Relaxed structures: NaLaZr2O6

A uniaxial stress strained NaLaZr2O6 along [1-100]. Positive strain is tensile. The atoms and the rest of the lattice relaxed, so that the only stress is the imposed one.

NaLaZr2O6 (R3), relaxed in HSE06 (VASP):
{"group": "R3", "cell": {"a": 5.736, "c": 14.248}, "sites": [["La", "3a", 0, 0, 0.4936], ["Na", "3a", 0, 0, 0.9933], ["O", "9b", 0.0061, 0.5932, 0.5166], ["O", "9b", 0.0128, 0.4319, 0.0196], ["Zr", "3a", 0, 0, 0.2596], ["Zr", "3a", 0, 0, 0.7582]]}

NaLaZr2O6 (R3), -0.75% uniaxial strain along [1-100], relaxed in HSE06 (VASP):
10
Lattice="-1.6452 -4.7617 -2.8753 3.2848 -4.7596 -0.0003 -1.6452 -4.7613 2.8747" pbc="T T T"
O 0.031 -7.384 -2.353
O 1.158 -5.044 -1.167
O -1.585 -5.039 -0.434
Na -0.005 -14.176 0.001
Zr -0.01 -10.828 -0.002
La 0 -7.048 -0.006
Zr 0 -3.71 -0.003
O -2.038 -7.379 1.156
O 2.006 -7.38 1.21
O 0.414 -5.045 1.593

NaLaZr2O6 (R3), -0.75% uniaxial strain along [1-100], relaxed in PBEsol (VASP):
10
Lattice="-1.6431 -4.7453 -2.8718 3.2802 -4.7429 -0.0005 -1.643 -4.7447 2.8708" pbc="T T T"
O 0.036 -7.362 -2.342
O 1.164 -5.031 -1.155
O -1.577 -5.026 -0.446
Na -0.005 -14.129 0.001
Zr -0.011 -10.784 -0.002
La 0 -7.014 -0.006
Zr -0.001 -3.688 -0.003
O -2.031 -7.354 1.147
O 1.995 -7.356 1.21
O 0.399 -5.033 1.59

NaLaZr2O6 (R3), -0.75% uniaxial strain along [1-100], relaxed in r2SCAN (VASP):
10
Lattice="-1.6493 -4.7572 -2.8827 3.2926 -4.7547 -0.0006 -1.6493 -4.7564 2.8815" pbc="T T T"
O 0.035 -7.378 -2.357
O 1.182 -5.029 -1.164
O -1.595 -5.022 -0.458
Na -0.006 -14.167 0
Zr -0.011 -10.812 -0.003
La 0 -7.07 -0.006
Zr 0 -3.707 -0.003
O -2.042 -7.37 1.155
O 2.008 -7.371 1.214
O 0.397 -5.031 1.611

NaLaZr2O6 (R3), -1.5% uniaxial strain along [1-100], relaxed in HSE06 (VASP):
10
Lattice="-1.6345 -4.774 -2.8823 3.2583 -4.7701 -0.0004 -1.6345 -4.7735 2.8814" pbc="T T T"
O 0.032 -7.407 -2.355
O 1.151 -5.059 -1.17
O -1.578 -5.048 -0.441
Na -0.01 -14.201 0.001
Zr -0.02 -10.853 -0.003
La 0.001 -7.062 -0.011
Zr -0.001 -3.721 -0.005
O -2.024 -7.396 1.163
O 1.992 -7.399 1.219
O 0.402 -5.062 1.594

NaLaZr2O6 (R3), -1.5% uniaxial strain along [1-100], relaxed in PBEsol (VASP):
10
Lattice="-1.6327 -4.7581 -2.8795 3.2534 -4.7535 -0.0009 -1.6326 -4.757 2.8775" pbc="T T T"
O 0.037 -7.386 -2.344
O 1.156 -5.045 -1.159
O -1.57 -5.035 -0.454
Na -0.01 -14.155 0.001
Zr -0.022 -10.81 -0.005
La 0 -7.029 -0.011
Zr -0.001 -3.7 -0.006
O -2.018 -7.371 1.154
O 1.982 -7.376 1.219
O 0.387 -5.051 1.59

NaLaZr2O6 (R3), -1.5% uniaxial strain along [1-100], relaxed in r2SCAN (VASP):
10
Lattice="-1.6389 -4.773 -2.8897 3.2658 -4.7682 -0.0011 -1.6386 -4.7715 2.887" pbc="T T T"
O 0.038 -7.412 -2.359
O 1.173 -5.052 -1.166
O -1.587 -5.039 -0.467
Na -0.012 -14.177 0.004
Zr -0.021 -10.844 -0.005
La 0 -7.086 -0.012
Zr -0.001 -3.722 -0.006
O -2.029 -7.397 1.159
O 1.994 -7.4 1.223
O 0.383 -5.056 1.609

NaLaZr2O6 (R3), -2.25% uniaxial strain along [1-100], relaxed in HSE06 (VASP):
10
Lattice="-1.6242 -4.7877 -2.8896 3.2314 -4.7816 -0.0006 -1.624 -4.7868 2.888" pbc="T T T"
O 0.033 -7.434 -2.357
O 1.142 -5.077 -1.173
O -1.572 -5.06 -0.448
Na -0.014 -14.228 0.007
Zr -0.031 -10.881 -0.005
La 0.001 -7.077 -0.016
Zr -0.001 -3.734 -0.008
O -2.011 -7.417 1.169
O 1.978 -7.42 1.226
O 0.389 -5.08 1.594

NaLaZr2O6 (R3), -2.25% uniaxial strain along [1-100], relaxed in PBEsol (VASP):
10
Lattice="-1.6218 -4.7727 -2.8864 3.2272 -4.7667 -0.0008 -1.6214 -4.7714 2.8841" pbc="T T T"
O 0.039 -7.415 -2.344
O 1.147 -5.063 -1.163
O -1.563 -5.049 -0.462
Na -0.013 -14.187 0.003
Zr -0.032 -10.841 -0.006
La 0.001 -7.044 -0.016
Zr -0.002 -3.713 -0.009
O -2.004 -7.391 1.164
O 1.969 -7.401 1.229
O 0.375 -5.072 1.589

NaLaZr2O6 (R3), -2.25% uniaxial strain along [1-100], relaxed in r2SCAN (VASP):
10
Lattice="-1.6282 -4.7862 -2.8964 3.2391 -4.7797 -0.0011 -1.628 -4.7848 2.8939" pbc="T T T"
O 0.04 -7.439 -2.36
O 1.165 -5.069 -1.169
O -1.58 -5.049 -0.474
Na -0.018 -14.206 0.007
Zr -0.031 -10.871 -0.007
La 0.001 -7.1 -0.017
Zr -0.001 -3.734 -0.008
O -2.014 -7.415 1.168
O 1.981 -7.421 1.233
O 0.37 -5.076 1.609

NaLaZr2O6 (R3), -2.25% uniaxial strain along [1-100], other dimensions held, relaxed in HSE06 (VASP):
10
Lattice="-1.6185 -4.749 -2.8679 3.237 -4.749 0 -1.6185 -4.749 2.8679" pbc="T T T"
O 0.042 -7.372 -2.338
O 1.165 -5.025 -1.159
O -1.564 -5.017 -0.464
Na 0.002 -14.13 0.005
Zr -0.014 -10.797 -0.002
La 0.006 -7.046 -0.01
Zr 0.002 -3.707 -0.005
O -2.005 -7.353 1.16
O 1.982 -7.366 1.219
O 0.384 -5.036 1.594

NaLaZr2O6 (R3), -2.25% uniaxial strain along [1-100], other dimensions held, relaxed in PBEsol (VASP):
10
Lattice="-1.6163 -4.733 -2.8639 3.2325 -4.733 0 -1.6163 -4.733 2.8639" pbc="T T T"
O 0.048 -7.351 -2.326
O 1.171 -5.012 -1.146
O -1.555 -5.006 -0.479
Na 0.001 -14.085 0.005
Zr -0.014 -10.753 -0.002
La 0.006 -7.012 -0.009
Zr 0.001 -3.685 -0.006
O -1.999 -7.328 1.152
O 1.972 -7.345 1.221
O 0.368 -5.027 1.59

NaLaZr2O6 (R3), -2.25% uniaxial strain along [1-100], other dimensions held, relaxed in r2SCAN (VASP):
10
Lattice="-1.6224 -4.7454 -2.8748 3.2448 -4.7454 0 -1.6224 -4.7454 2.8748" pbc="T T T"
O 0.048 -7.373 -2.341
O 1.188 -5.014 -1.155
O -1.572 -5.005 -0.489
Na -0.003 -14.102 0.007
Zr -0.014 -10.783 -0.002
La 0.007 -7.067 -0.009
Zr 0.002 -3.706 -0.005
O -2.009 -7.35 1.158
O 1.985 -7.364 1.226
O 0.366 -5.028 1.61
